Relaxed structures from a DFT study of interstitial Mn inside the layer in free-standing monolayer 2H-WS2

They can include metastable forms and reference structures, such as a clean host or a free molecule. Learned potentials proposed many of the starting structures, and made any amorphous part.

A slab (MnS72W36, charge +2, net moment 1 μB), relaxed in r2SCAN+rVV10:
109
Lattice="19.0199 0 0 -9.5099 16.4717 0 0 0 19" pbc="T T F"
S -1.591 4.765 7.838
S -7.727 15.443 7.828
S 4.589 15.468 7.838
S 3.189 1.829 7.939
S 6.35 1.835 7.933
S 9.496 1.837 7.932
S 12.65 1.839 7.936
S 1.595 4.585 7.939
S 4.763 4.58 7.938
S 7.922 4.582 7.932
S 11.08 4.585 7.937
S 14.243 4.598 7.936
S 3.179 7.325 7.933
S 6.343 7.32 7.933
S 9.503 7.321 7.933
S 12.668 7.33 7.932
S -3.189 7.371 7.933
S 0.019 7.367 7.933
S -4.745 10.065 7.928
S -1.581 10.075 7.931
S 1.583 10.068 7.929
S 4.756 10.057 7.933
S 7.926 10.059 7.938
S 11.096 10.056 7.933
S -6.292 12.76 7.931
S -3.151 12.801 7.93
S -0.005 12.804 7.931
S 3.14 12.773 7.933
S 6.338 12.799 7.939
S 9.521 12.797 7.939
S -4.686 15.542 7.931
S -1.579 15.549 7.928
S 1.532 15.549 7.933
S -0.02 1.801 7.987
S 15.845 1.834 7.995
S 7.941 15.59 7.987
W 6.374 0.001 9.5
W 9.486 0.004 9.5
Mn 17.482 0.89 9.5
W 4.768 2.746 9.5
W 1.618 2.76 9.5
W 7.923 2.755 9.5
W 11.074 2.751 9.5
W 14.215 2.775 9.5
W -1.602 3.155 9.5
W 0.009 5.546 9.5
W 3.176 5.499 9.5
W 6.344 5.495 9.5
W 9.5 5.497 9.5
W 12.665 5.507 9.5
W -3.19 5.552 9.5
W 4.762 8.233 9.5
W 7.923 8.232 9.5
W 11.086 8.234 9.5
W -1.584 8.26 9.5
W 1.601 8.255 9.5
W 14.25 8.256 9.5
W -6.323 10.952 9.5
W -3.162 10.979 9.5
W 0.001 10.981 9.5
W 3.162 10.959 9.5
W 6.336 10.973 9.5
W 9.517 10.971 9.5
W -7.861 13.675 9.5
W -4.721 13.708 9.5
W -1.579 13.722 9.5
W 1.565 13.715 9.5
W 4.712 13.693 9.5
W 7.929 13.692 9.5
W -9.103 16.237 9.5
W 5.978 16.283 9.5
W -6.262 16.443 9.5
W 3.107 16.459 9.5
S -0.02 1.801 11.013
S 15.845 1.834 11.005
S 7.941 15.59 11.013
S 3.189 1.829 11.061
S 6.35 1.835 11.067
S 9.496 1.837 11.068
S 12.65 1.839 11.064
S 1.595 4.585 11.061
S 4.763 4.58 11.062
S 7.922 4.582 11.068
S 11.08 4.585 11.063
S 14.243 4.598 11.064
S 3.179 7.325 11.067
S 6.343 7.32 11.068
S 9.503 7.321 11.068
S 12.668 7.33 11.068
S -3.189 7.371 11.068
S 0.019 7.367 11.067
S -4.745 10.065 11.072
S -1.581 10.075 11.069
S 1.583 10.068 11.071
S 4.756 10.057 11.067
S 7.926 10.059 11.062
S 11.096 10.056 11.067
S -6.292 12.76 11.069
S -3.151 12.801 11.07
S -0.005 12.804 11.069
S 3.14 12.773 11.067
S 6.338 12.799 11.061
S 9.521 12.797 11.061
S -4.686 15.542 11.069
S -1.579 15.549 11.072
S 1.532 15.549 11.067
S -1.591 4.765 11.162
S -7.727 15.443 11.172
S 4.589 15.468 11.162

A slab (MnS72W36, net moment 1 μB), relaxed in r2SCAN+rVV10:
109
Lattice="19.0199 0 0 -9.5099 16.4717 0 0 0 19" pbc="T T F"
S -7.53 15.352 7.502
S 6.381 1.838 7.93
S 3.162 1.889 7.902
S 4.776 4.581 7.914
S 3.168 7.337 7.908
S 6.358 7.313 7.914
S 9.532 7.297 7.946
S -4.733 10.034 7.936
S 11.106 10.035 7.92
S -1.581 10.063 7.943
S 1.575 10.078 7.93
S 4.743 10.069 7.918
S 7.925 10.056 7.923
S -6.263 12.721 7.864
S -3.127 12.793 7.914
S 9.436 12.808 7.918
S -4.626 15.548 7.876
S 9.554 1.834 7.997
S -1.603 4.604 8.023
S 1.568 4.608 7.968
S 7.96 4.568 7.95
S 11.132 4.552 8.015
S -3.176 7.311 7.989
S -0.011 7.335 7.954
S 12.698 7.282 7.983
S 0.009 12.819 7.953
S 3.154 12.822 7.98
S 6.3 12.83 8.001
S -1.541 15.56 7.952
S 1.591 15.569 8.013
S 12.733 1.833 8.09
S -0.03 1.905 8.097
S 14.285 4.52 8.075
S 4.717 15.559 8.064
S 15.899 1.79 8.232
S 7.904 15.614 8.315
Mn -9.018 16.269 8.791
W -7.875 13.706 9.333
W -6.291 16.446 9.338
W -4.725 13.714 9.443
W 6.373 0.004 9.492
W 4.774 2.746 9.471
W 7.937 2.748 9.523
W 3.196 5.521 9.478
W 6.355 5.491 9.487
W 9.521 5.487 9.533
W -4.755 8.246 9.535
W 4.763 8.232 9.471
W 7.934 8.227 9.488
W 11.101 8.228 9.512
W -1.583 8.259 9.527
W 1.591 8.254 9.492
W 6.322 10.949 9.496
W -6.325 10.957 9.477
W -3.164 10.983 9.499
W -0.004 10.984 9.508
W 3.157 10.966 9.504
W 9.525 10.972 9.473
W -1.583 13.724 9.509
W 1.563 13.716 9.549
W 9.501 0 9.555
W 11.103 2.743 9.6
W 1.613 2.814 9.561
W -3.172 5.531 9.601
W 12.69 5.487 9.59
W -0.004 5.551 9.558
W 7.872 13.635 9.624
W 4.697 13.7 9.595
W 3.129 16.455 9.631
W 14.284 2.736 9.694
W -1.542 2.949 9.743
W 6.167 16.342 9.788
W 18.252 0.469 10.485
S -8.056 15.627 10.759
S 3.197 1.777 11.005
S 4.769 4.573 11.039
S 3.192 7.34 11.042
S 6.344 7.32 11.043
S 7.941 10.055 11.043
S -6.349 12.836 10.979
S 9.583 12.806 11.025
S -4.781 15.555 10.99
S 6.332 1.832 11.06
S 9.482 1.83 11.124
S 7.916 4.584 11.077
S 11.08 4.592 11.138
S 1.66 4.68 11.078
S 9.506 7.331 11.074
S 12.674 7.349 11.109
S -3.174 7.391 11.118
S 0.026 7.388 11.092
S 4.746 10.029 11.053
S -4.757 10.093 11.072
S -1.588 10.089 11.078
S 1.58 10.062 11.067
S 11.1 10.074 11.051
S 3.114 12.748 11.115
S 6.272 12.681 11.123
S -3.187 12.818 11.052
S -0.028 12.796 11.089
S -1.61 15.545 11.088
S 1.514 15.527 11.144
S 12.649 1.825 11.207
S 14.266 4.614 11.193
S -1.584 4.785 11.228
S 15.906 1.809 11.283
S 4.563 15.452 11.269
S 0.118 2.32 11.481
S 7.574 15.226 11.498

A slab (MnS72W36, net moment 1 μB), relaxed in r2SCAN+rVV10:
109
Lattice="19.0199 0 0 -9.5099 16.4717 0 0 0 19" pbc="T T F"
S -7.729 15.443 7.573
S 6.367 1.835 7.81
S 3.147 1.883 7.821
S 4.779 4.57 7.783
S 7.971 4.559 7.813
S -0.019 7.331 7.811
S 3.168 7.333 7.755
S 6.368 7.304 7.767
S 9.547 7.288 7.813
S 7.941 10.047 7.783
S 11.105 10.04 7.809
S -4.761 10.051 7.817
S -1.606 10.071 7.8
S 1.562 10.079 7.769
S 4.743 10.062 7.755
S -6.336 12.777 7.791
S -3.177 12.816 7.797
S -0.015 12.828 7.8
S 3.151 12.823 7.811
S 9.453 12.805 7.82
S -4.723 15.57 7.792
S -1.575 15.569 7.818
S 9.565 1.833 7.859
S 11.153 4.541 7.883
S -1.586 4.572 7.922
S 1.572 4.598 7.851
S -3.181 7.301 7.86
S 12.704 7.271 7.859
S 6.313 12.811 7.85
S 1.597 15.575 7.861
S 4.758 15.559 7.922
S 12.778 1.833 7.961
S -0.005 1.88 8.02
S 14.311 4.489 7.96
S 7.879 15.537 8.021
S 15.977 1.756 8.149
Mn -9.259 16.328 8.937
W 3.156 0.009 9.306
W 3.205 5.532 9.34
W 6.363 5.487 9.347
W 4.764 8.23 9.314
W 7.939 8.217 9.346
W 1.589 8.26 9.336
W 6.321 10.93 9.339
W 3.151 10.966 9.336
W -4.765 13.732 9.349
W 11.08 13.734 9.305
W 6.345 0.008 9.373
W 7.945 2.743 9.389
W 4.775 2.752 9.363
W 9.534 5.477 9.398
W 0.005 5.561 9.432
W -4.758 8.246 9.408
W 11.106 8.219 9.388
W -1.587 8.264 9.386
W -3.182 10.993 9.369
W -0.015 10.99 9.352
W 9.514 10.96 9.362
W 12.675 10.972 9.373
W -1.601 13.731 9.369
W 1.559 13.714 9.386
W 4.697 13.686 9.432
W -0.01 16.469 9.408
W 11.126 2.731 9.465
W 1.631 2.829 9.474
W -3.161 5.519 9.479
W 12.707 5.471 9.465
W 7.875 13.644 9.473
W 3.15 16.449 9.479
W 14.333 2.706 9.58
W -1.485 2.926 9.675
W 6.233 16.294 9.676
W 18.222 0.46 10.775
S -8.101 15.657 10.782
S 3.211 1.821 10.935
S 6.345 1.835 10.939
S 4.779 4.593 10.91
S 7.925 4.579 10.94
S 6.342 7.32 10.895
S 9.507 7.319 10.94
S 0.029 7.409 10.949
S 3.194 7.358 10.891
S 4.735 10.026 10.891
S 7.922 10.036 10.909
S -4.761 10.094 10.948
S -1.591 10.098 10.933
S 1.577 10.071 10.905
S 11.093 10.059 10.938
S 3.108 12.742 10.949
S -6.369 12.838 10.901
S -3.194 12.825 10.927
S -0.031 12.8 10.933
S 9.538 12.779 10.935
S -1.612 15.547 10.949
S -4.793 15.568 10.901
S 9.497 1.82 10.982
S 11.092 4.577 11.005
S 1.679 4.726 10.958
S 12.682 7.337 10.982
S -3.169 7.393 10.985
S 6.257 12.654 10.958
S 1.523 15.519 10.985
S 12.674 1.802 11.071
S 14.287 4.594 11.071
S -1.569 4.804 11.105
S 4.566 15.428 11.106
S 15.981 1.755 11.211
S 0.164 2.431 11.426
S 7.488 15.114 11.427

A slab (MnS72W36, net moment 3 μB), relaxed in r2SCAN+rVV10:
109
Lattice="19.0199 0 0 -9.5099 16.4717 0 0 0 19" pbc="T T F"
Mn 17.436 0.915 7.706
S 0.252 1.975 7.821
S 15.6 1.975 7.821
S 7.926 15.267 7.821
S -1.584 4.686 7.999
S -7.828 15.501 7.999
S 4.66 15.501 7.999
S 3.252 1.843 8.085
S 6.364 1.836 8.142
S 9.489 1.836 8.142
S 12.6 1.843 8.085
S 1.638 4.639 8.085
S 4.782 4.59 8.147
S 11.07 4.59 8.147
S 14.215 4.639 8.085
S 3.188 7.337 8.142
S 12.665 7.337 8.142
S -3.18 7.36 8.109
S 0.013 7.36 8.109
S 4.75 10.044 8.142
S 7.926 10.036 8.147
S 11.102 10.044 8.142
S -4.751 10.067 8.135
S -1.584 10.077 8.129
S 1.584 10.067 8.135
S 6.312 12.735 8.085
S 9.54 12.735 8.085
S -6.311 12.782 8.109
S -3.159 12.806 8.129
S -0.009 12.805 8.129
S 3.143 12.782 8.109
S -4.714 15.547 8.109
S 1.547 15.547 8.109
S -1.584 15.554 8.135
S 7.926 4.582 8.166
S 6.347 7.317 8.166
S 9.506 7.317 8.166
W -1.584 2.819 9.444
W -9.445 16.435 9.444
W 6.277 16.435 9.444
W 1.637 2.775 9.609
W 14.215 2.775 9.609
W -3.17 5.504 9.633
W 0.003 5.504 9.633
W -7.913 13.718 9.633
W 4.745 13.718 9.633
W 7.926 13.668 9.609
W -6.326 16.466 9.633
W 3.159 16.466 9.633
W 6.348 -0.001 9.697
W 9.505 -0.001 9.697
W 4.775 2.748 9.695
W 7.926 2.746 9.721
W 11.078 2.748 9.695
W 3.183 5.505 9.695
W 6.345 5.493 9.729
W 9.508 5.493 9.729
W 12.67 5.505 9.695
W -4.756 8.242 9.696
W -1.584 8.244 9.681
W 1.589 8.242 9.697
W 4.757 8.235 9.721
W 7.926 8.232 9.729
W 11.095 8.235 9.721
W -6.335 10.976 9.697
W -3.167 10.982 9.698
W 0 10.982 9.698
W 3.168 10.976 9.697
W 6.334 10.964 9.695
W 9.518 10.964 9.695
W -4.747 13.722 9.681
W -1.584 13.724 9.698
W 1.579 13.722 9.681
S -0.033 1.81 10.997
S 15.886 1.81 10.997
S 7.926 15.596 10.997
S 3.15 1.821 11.209
S 12.702 1.82 11.209
S -1.584 4.552 11.167
S 1.568 4.562 11.209
S 14.285 4.562 11.209
S -3.162 7.302 11.234
S -0.005 7.302 11.234
S -6.351 12.826 11.234
S 3.184 12.826 11.234
S 6.343 12.834 11.209
S 9.509 12.834 11.209
S -7.944 15.568 11.167
S -4.773 15.56 11.234
S 1.606 15.56 11.234
S 4.777 15.568 11.168
S 6.336 1.821 11.273
S 9.516 1.821 11.273
S 4.746 4.57 11.274
S 7.926 4.571 11.294
S 11.106 4.57 11.274
S 3.161 7.321 11.273
S 6.338 7.323 11.294
S 9.515 7.323 11.294
S 12.691 7.321 11.273
S -4.75 10.068 11.263
S -1.584 10.061 11.258
S 1.583 10.068 11.263
S 4.751 10.075 11.273
S 7.926 10.078 11.274
S 11.101 10.075 11.273
S -3.173 12.814 11.258
S 0.006 12.814 11.258
S -1.584 15.553 11.263

A slab (MnS72W36, charge +1, net moment 2 μB), relaxed in r2SCAN+rVV10:
109
Lattice="19.0199 0 0 -9.5099 16.4717 0 0 0 19" pbc="T T F"
S -1.583 4.776 7.841
S -7.75 15.456 7.841
S 4.583 15.457 7.841
S 3.195 1.832 7.938
S 6.353 1.834 7.931
S 9.5 1.834 7.931
S 12.658 1.832 7.938
S 1.6 4.595 7.938
S 4.765 4.58 7.936
S 7.926 4.58 7.931
S 11.088 4.58 7.936
S 14.253 4.595 7.938
S 3.18 7.328 7.931
S 6.345 7.319 7.931
S 9.507 7.319 7.931
S 12.672 7.328 7.931
S -3.187 7.376 7.931
S 0.02 7.376 7.931
S -4.748 10.069 7.927
S -1.584 10.079 7.929
S 1.58 10.07 7.927
S 4.754 10.054 7.931
S 7.926 10.056 7.936
S 11.099 10.054 7.931
S -6.3 12.768 7.93
S -3.157 12.805 7.929
S -0.01 12.805 7.929
S 3.132 12.768 7.931
S 6.331 12.79 7.938
S 9.521 12.79 7.938
S -4.696 15.544 7.93
S -1.584 15.549 7.927
S 1.529 15.544 7.931
S 0.006 1.833 7.986
S 15.846 1.833 7.986
S 7.927 15.55 7.986
W 6.369 0.001 9.498
W 9.484 0.001 9.498
Mn 17.436 0.915 9.513
W 4.774 2.746 9.498
W 11.079 2.746 9.498
W 1.63 2.77 9.5
W 7.926 2.752 9.498
W 14.222 2.771 9.5
W -1.584 3.16 9.502
W 3.18 5.505 9.498
W 6.347 5.494 9.498
W 9.506 5.494 9.498
W 12.672 5.505 9.498
W -3.182 5.562 9.499
W 0.015 5.562 9.499
W 4.762 8.232 9.498
W 7.926 8.229 9.498
W 11.09 8.232 9.498
W -4.768 8.259 9.498
W -1.584 8.266 9.498
W 1.6 8.259 9.498
W -6.326 10.957 9.498
W -3.165 10.983 9.498
W -0.002 10.983 9.498
W 3.158 10.957 9.498
W 6.333 10.966 9.498
W 9.519 10.966 9.498
W -7.868 13.679 9.499
W -4.727 13.711 9.498
W -1.584 13.722 9.498
W 1.56 13.711 9.498
W 4.701 13.679 9.499
W 7.926 13.675 9.5
W -9.15 16.264 9.502
W 5.983 16.265 9.502
W -6.269 16.448 9.499
W 3.102 16.448 9.499
S 0.01 1.835 11.021
S 15.842 1.836 11.021
S 7.926 15.546 11.021
S 3.197 1.832 11.061
S 6.353 1.834 11.065
S 9.5 1.834 11.065
S 12.656 1.833 11.061
S 1.601 4.596 11.061
S 4.766 4.581 11.06
S 7.926 4.58 11.064
S 11.087 4.581 11.06
S 14.251 4.596 11.061
S 3.18 7.329 11.065
S 6.345 7.318 11.064
S 9.507 7.318 11.064
S 12.672 7.329 11.065
S -3.187 7.377 11.066
S 0.02 7.377 11.066
S -4.747 10.07 11.069
S -1.584 10.08 11.067
S 1.58 10.07 11.069
S 4.754 10.054 11.065
S 7.926 10.055 11.06
S 11.099 10.054 11.065
S -6.299 12.767 11.066
S -3.157 12.804 11.067
S -0.011 12.804 11.067
S 3.131 12.767 11.067
S 6.331 12.788 11.061
S 9.522 12.788 11.061
S -4.695 15.544 11.066
S -1.584 15.549 11.069
S 1.528 15.544 11.066
S -1.583 4.779 11.159
S -7.747 15.455 11.159
S 4.58 15.455 11.159

A slab (MnS72W36, charge +2, net moment 1 μB), relaxed in HSE06:
109
Lattice="18.9535 0 0 -9.4768 16.4142 0 0 0 19" pbc="T T F"
S -1.585 4.754 7.845
S -7.693 15.386 7.835
S 4.569 15.412 7.846
S 3.181 1.823 7.943
S 6.33 1.828 7.937
S 9.463 1.83 7.936
S 12.604 1.833 7.939
S 1.592 4.571 7.943
S 4.747 4.564 7.941
S 7.895 4.566 7.936
S 11.041 4.57 7.94
S 14.192 4.585 7.939
S -3.177 7.348 7.935
S 0.02 7.344 7.936
S 3.169 7.301 7.937
S 6.321 7.294 7.936
S 9.471 7.296 7.936
S 12.624 7.306 7.935
S -4.727 10.031 7.931
S -1.574 10.041 7.933
S 1.578 10.033 7.933
S 4.74 10.021 7.937
S 7.899 10.023 7.941
S 11.06 10.02 7.936
S -6.267 12.714 7.934
S 3.128 12.728 7.936
S 9.49 12.749 7.943
S -3.138 12.756 7.934
S -0.004 12.759 7.934
S 6.316 12.752 7.943
S -4.666 15.486 7.935
S -1.572 15.494 7.932
S 1.526 15.494 7.935
S -0.02 1.8 7.993
S 15.785 1.832 7.999
S 7.91 15.532 7.993
W 6.354 0 9.499
W 9.453 0.003 9.499
Mn 17.428 0.884 9.5
W 4.754 2.736 9.5
W 7.896 2.745 9.499
W 11.035 2.742 9.499
W 1.616 2.752 9.5
W 14.162 2.768 9.498
W -1.595 3.141 9.499
W -3.179 5.537 9.498
W 0.01 5.53 9.499
W 3.166 5.481 9.499
W 6.322 5.476 9.499
W 9.467 5.478 9.499
W 12.621 5.489 9.498
W -4.752 8.228 9.498
W -1.578 8.233 9.498
W 1.596 8.227 9.499
W 4.746 8.204 9.499
W 7.897 8.203 9.499
W 11.048 8.206 9.499
W -6.299 10.914 9.499
W -3.149 10.941 9.499
W 0.002 10.943 9.499
W 3.151 10.921 9.499
W 6.314 10.933 9.499
W 9.486 10.931 9.499
W -7.83 13.624 9.5
W 4.694 13.643 9.499
W 7.903 13.64 9.5
W -4.702 13.659 9.499
W -1.572 13.673 9.499
W 1.56 13.667 9.499
W -9.07 16.18 9.5
W 5.963 16.228 9.499
W -6.236 16.385 9.5
W 3.095 16.401 9.499
S -0.02 1.8 11.007
S 15.784 1.832 10.999
S 7.91 15.532 11.006
S 3.182 1.824 11.056
S 6.33 1.828 11.062
S 9.463 1.83 11.062
S 12.604 1.833 11.058
S 1.592 4.571 11.055
S 4.747 4.564 11.057
S 7.895 4.566 11.062
S 11.042 4.57 11.057
S 14.192 4.585 11.058
S -3.177 7.348 11.062
S 0.019 7.344 11.061
S 3.169 7.301 11.062
S 6.321 7.294 11.062
S 9.471 7.296 11.062
S 12.625 7.306 11.062
S -4.726 10.03 11.066
S -1.574 10.04 11.064
S 1.578 10.033 11.065
S 4.739 10.021 11.062
S 7.899 10.023 11.057
S 11.06 10.02 11.062
S -6.266 12.714 11.064
S 3.128 12.728 11.062
S 9.489 12.749 11.056
S -3.138 12.756 11.065
S -0.004 12.759 11.064
S 6.316 12.751 11.056
S -4.666 15.486 11.065
S -1.572 15.494 11.067
S 1.527 15.494 11.062
S -1.585 4.755 11.152
S -7.693 15.386 11.165
S 4.569 15.413 11.152

A slab (MnS72W36, charge +1, net moment 2 μB), relaxed in HSE06:
109
Lattice="18.9535 0 0 -9.4768 16.4142 0 0 0 19" pbc="T T F"
S -1.579 4.768 7.847
S -7.717 15.398 7.847
S 4.558 15.398 7.848
S 3.187 1.826 7.942
S 6.331 1.827 7.934
S 9.465 1.827 7.934
S 12.608 1.826 7.942
S 1.596 4.582 7.942
S 4.748 4.565 7.939
S 7.898 4.564 7.934
S 11.047 4.565 7.939
S 14.2 4.582 7.942
S 3.168 7.304 7.934
S 6.322 7.293 7.934
S 9.473 7.293 7.934
S 12.627 7.304 7.934
S -3.177 7.354 7.932
S 0.019 7.354 7.932
S -4.731 10.035 7.929
S -1.579 10.045 7.93
S 1.573 10.035 7.929
S 4.735 10.018 7.934
S 7.898 10.02 7.939
S 11.06 10.018 7.934
S -6.276 12.721 7.932
S 3.117 12.721 7.932
S 6.306 12.742 7.942
S 9.489 12.742 7.942
S -3.146 12.759 7.93
S -0.012 12.759 7.93
S -4.678 15.489 7.932
S -1.579 15.494 7.929
S 1.52 15.489 7.932
S 0.016 1.833 7.995
S 15.779 1.833 7.995
S 7.898 15.484 7.995
W 6.347 0 9.496
W 9.448 0 9.496
Mn 17.374 0.912 9.527
W 4.759 2.736 9.497
W 7.898 2.743 9.496
W 11.037 2.736 9.497
W 1.631 2.765 9.501
W 14.164 2.765 9.501
W -1.579 3.154 9.504
W -3.173 5.549 9.498
W 0.015 5.549 9.498
W 3.17 5.488 9.497
W 6.324 5.475 9.496
W 9.471 5.475 9.496
W 12.626 5.488 9.497
W -4.752 8.232 9.496
W -1.579 8.24 9.496
W 1.594 8.232 9.496
W 4.745 8.204 9.496
W 7.898 8.2 9.496
W 11.05 8.204 9.496
W -6.303 10.918 9.496
W -3.154 10.945 9.495
W -0.004 10.945 9.495
W 3.145 10.918 9.496
W 6.309 10.925 9.497
W 9.487 10.925 9.497
W -7.837 13.627 9.499
W 4.678 13.627 9.499
W 7.898 13.619 9.501
W -4.709 13.662 9.496
W -1.579 13.674 9.495
W 1.551 13.662 9.496
W -9.114 16.205 9.504
W 5.956 16.205 9.504
W -6.243 16.388 9.499
W 3.085 16.388 9.499
S 0.024 1.837 11.021
S 15.771 1.837 11.021
S 7.898 15.475 11.021
S 3.191 1.826 11.055
S 6.332 1.827 11.059
S 9.463 1.827 11.059
S 12.605 1.826 11.055
S 1.597 4.586 11.055
S 4.749 4.566 11.054
S 7.898 4.564 11.058
S 11.046 4.566 11.054
S 14.198 4.586 11.055
S 3.169 7.305 11.059
S 6.322 7.293 11.058
S 9.473 7.293 11.058
S 12.627 7.305 11.059
S -3.177 7.357 11.061
S 0.019 7.357 11.061
S -4.731 10.035 11.062
S -1.579 10.046 11.061
S 1.572 10.035 11.062
S 4.734 10.018 11.059
S 7.898 10.019 11.054
S 11.061 10.018 11.059
S -6.274 12.72 11.061
S 3.115 12.72 11.061
S 6.304 12.738 11.055
S 9.491 12.738 11.055
S -3.145 12.759 11.061
S -0.013 12.759 11.061
S -4.675 15.488 11.061
S -1.579 15.494 11.062
S 1.517 15.488 11.061
S -1.579 4.774 11.153
S -7.711 15.395 11.153
S 4.553 15.395 11.153

A slab (MnS72W36, net moment 1 μB), relaxed in HSE06:
109
Lattice="18.9535 0 0 -9.4768 16.4142 0 0 0 19" pbc="T T F"
S -7.657 15.364 7.587
S 6.355 1.827 7.846
S 3.145 1.88 7.846
S 4.77 4.559 7.812
S -0.024 7.316 7.846
S 3.156 7.317 7.784
S 6.349 7.278 7.799
S -1.604 10.038 7.843
S 1.55 10.048 7.806
S 4.719 10.023 7.784
S 7.914 10.005 7.812
S 11.072 9.998 7.846
S -6.301 12.721 7.829
S -3.164 12.769 7.842
S -0.019 12.784 7.843
S 3.129 12.777 7.846
S 9.421 12.751 7.847
S -4.69 15.511 7.828
S 9.536 1.827 7.903
S 7.95 4.542 7.851
S 11.119 4.524 7.927
S 1.573 4.609 7.873
S 12.663 7.243 7.903
S -3.172 7.279 7.904
S 9.518 7.259 7.851
S -4.741 10.013 7.862
S 6.272 12.748 7.873
S -1.566 15.514 7.862
S 1.586 15.521 7.903
S 12.734 1.829 8.006
S -0.009 1.943 8.031
S 14.26 4.471 8.007
S -1.587 4.571 7.957
S 4.724 15.503 7.956
S 7.791 15.451 8.033
S 15.921 1.751 8.19
Mn -9.238 16.278 8.872
W 3.16 0.01 9.328
W 4.748 8.202 9.34
W 11.049 13.674 9.329
W 6.327 0.009 9.409
W 4.764 2.746 9.386
W 7.92 2.735 9.424
W 3.199 5.523 9.362
W 6.345 5.469 9.374
W 9.503 5.457 9.434
W -4.74 8.217 9.449
W -1.583 8.239 9.423
W 1.583 8.235 9.366
W 7.913 8.186 9.375
W 11.069 8.188 9.424
W 3.137 10.926 9.366
W 6.293 10.882 9.363
W 9.481 10.916 9.387
W 12.632 10.931 9.41
W -3.171 10.955 9.41
W -0.017 10.953 9.389
W -4.746 13.683 9.388
W -1.596 13.683 9.41
W 1.55 13.666 9.423
W -0.01 16.411 9.448
W 11.088 2.722 9.506
W 1.641 2.849 9.486
W -3.15 5.505 9.518
W 12.664 5.45 9.506
W 0.008 5.552 9.459
W 4.672 13.631 9.459
W 7.83 13.57 9.487
W 3.133 16.39 9.517
W 14.284 2.696 9.62
W -1.485 2.927 9.698
W 6.197 16.237 9.698
W 18.143 0.466 10.801
S -8.081 15.609 10.8
S 3.201 1.822 10.946
S 4.764 4.581 10.929
S 3.186 7.336 10.914
S 6.32 7.294 10.918
S 1.572 10.035 10.933
S 4.717 9.988 10.914
S 7.892 9.999 10.93
S 9.499 12.731 10.947
S -6.349 12.792 10.932
S -4.776 15.517 10.931
S 6.321 1.833 10.966
S 9.463 1.815 11.017
S 7.897 4.565 10.969
S 11.052 4.562 11.041
S 1.681 4.723 10.977
S 9.471 7.293 10.969
S 12.636 7.312 11.018
S -3.156 7.37 11.021
S 0.032 7.387 10.977
S 11.05 10.023 10.966
S -4.745 10.059 10.985
S -1.584 10.064 10.968
S 6.226 12.597 10.977
S 3.095 12.693 10.977
S -3.184 12.781 10.964
S -0.031 12.754 10.968
S -1.607 15.495 10.984
S 1.516 15.462 11.021
S 12.63 1.793 11.106
S 14.239 4.579 11.106
S -1.555 4.793 11.133
S 4.547 15.365 11.133
S 15.939 1.74 11.244
S 0.182 2.436 11.412
S 7.455 15.038 11.413

A slab (MnS72W36, charge -1), relaxed in r2SCAN+rVV10:
109
Lattice="19.0199 0 0 -9.5099 16.4717 0 0 0 19" pbc="T T F"
S -7.694 15.423 7.548
S 6.359 1.834 7.813
S 3.131 1.875 7.836
S 4.764 4.566 7.805
S 7.956 4.565 7.823
S -0.013 7.319 7.834
S 3.166 7.323 7.783
S 6.359 7.309 7.789
S 9.534 7.299 7.823
S -4.748 10.044 7.815
S 11.101 10.048 7.814
S -1.59 10.06 7.808
S 1.574 10.072 7.791
S 4.751 10.068 7.784
S 7.937 10.062 7.806
S -6.307 12.759 7.779
S -3.152 12.801 7.79
S 0.003 12.818 7.808
S 3.165 12.823 7.834
S 9.451 12.822 7.836
S -4.694 15.554 7.778
S -1.562 15.561 7.815
S 9.552 1.834 7.86
S -1.59 4.573 7.931
S 1.557 4.57 7.883
S 11.138 4.551 7.886
S -3.175 7.302 7.867
S 12.697 7.282 7.86
S 6.331 12.837 7.883
S 1.598 15.57 7.868
S 4.755 15.561 7.932
S 12.753 1.833 7.962
S 14.299 4.511 7.962
S -0.031 1.816 8.112
S 7.922 15.59 8.113
S 15.933 1.782 8.151
Mn -9.152 16.265 9.002
W 4.761 8.232 9.34
W -7.892 13.722 9.297
W -4.738 13.716 9.34
W -6.32 16.445 9.297
W 6.358 -0.002 9.369
W 4.767 2.739 9.374
W 7.935 2.743 9.392
W 3.192 5.518 9.367
W 6.353 5.487 9.364
W 9.522 5.483 9.404
W -4.756 8.247 9.409
W 7.934 8.226 9.364
W 11.102 8.228 9.393
W -1.584 8.26 9.398
W 1.59 8.254 9.361
W 6.327 10.948 9.368
W -6.33 10.966 9.37
W -3.168 10.984 9.369
W -0.006 10.984 9.364
W 3.157 10.967 9.361
W 9.521 10.973 9.375
W -1.587 13.723 9.369
W 1.565 13.713 9.399
W -0.01 16.467 9.409
W 11.108 2.736 9.465
W 1.612 2.8 9.507
W -3.165 5.528 9.489
W 12.694 5.484 9.465
W -0.005 5.551 9.458
W 4.7 13.7 9.459
W 7.89 13.675 9.508
W 3.14 16.448 9.489
W 14.294 2.728 9.585
W -1.533 2.948 9.691
W 6.191 16.325 9.692
W 18.211 0.467 10.603
S -8.02 15.611 10.768
S 3.212 1.785 10.943
S 6.343 1.823 10.941
S 4.772 4.578 10.926
S 7.919 4.577 10.948
S 3.191 7.348 10.916
S 6.341 7.32 10.915
S 9.505 7.325 10.948
S 4.741 10.033 10.916
S 7.931 10.049 10.927
S -4.752 10.091 10.949
S -1.585 10.095 10.942
S 1.58 10.069 10.925
S 11.102 10.067 10.941
S -6.336 12.824 10.898
S -3.177 12.815 10.925
S -0.025 12.797 10.942
S 9.569 12.797 10.944
S -4.764 15.547 10.898
S -1.605 15.541 10.949
S 9.486 1.82 10.983
S 11.081 4.583 11.005
S 1.663 4.698 10.985
S 12.676 7.346 10.983
S -3.174 7.398 10.993
S 0.026 7.403 10.969
S 3.112 12.747 10.97
S 6.272 12.682 10.986
S 1.516 15.521 10.993
S 12.646 1.811 11.075
S 14.265 4.615 11.075
S -1.585 4.811 11.136
S 4.551 15.439 11.137
S 15.895 1.804 11.192
S 0.118 2.383 11.452
S 7.505 15.177 11.452
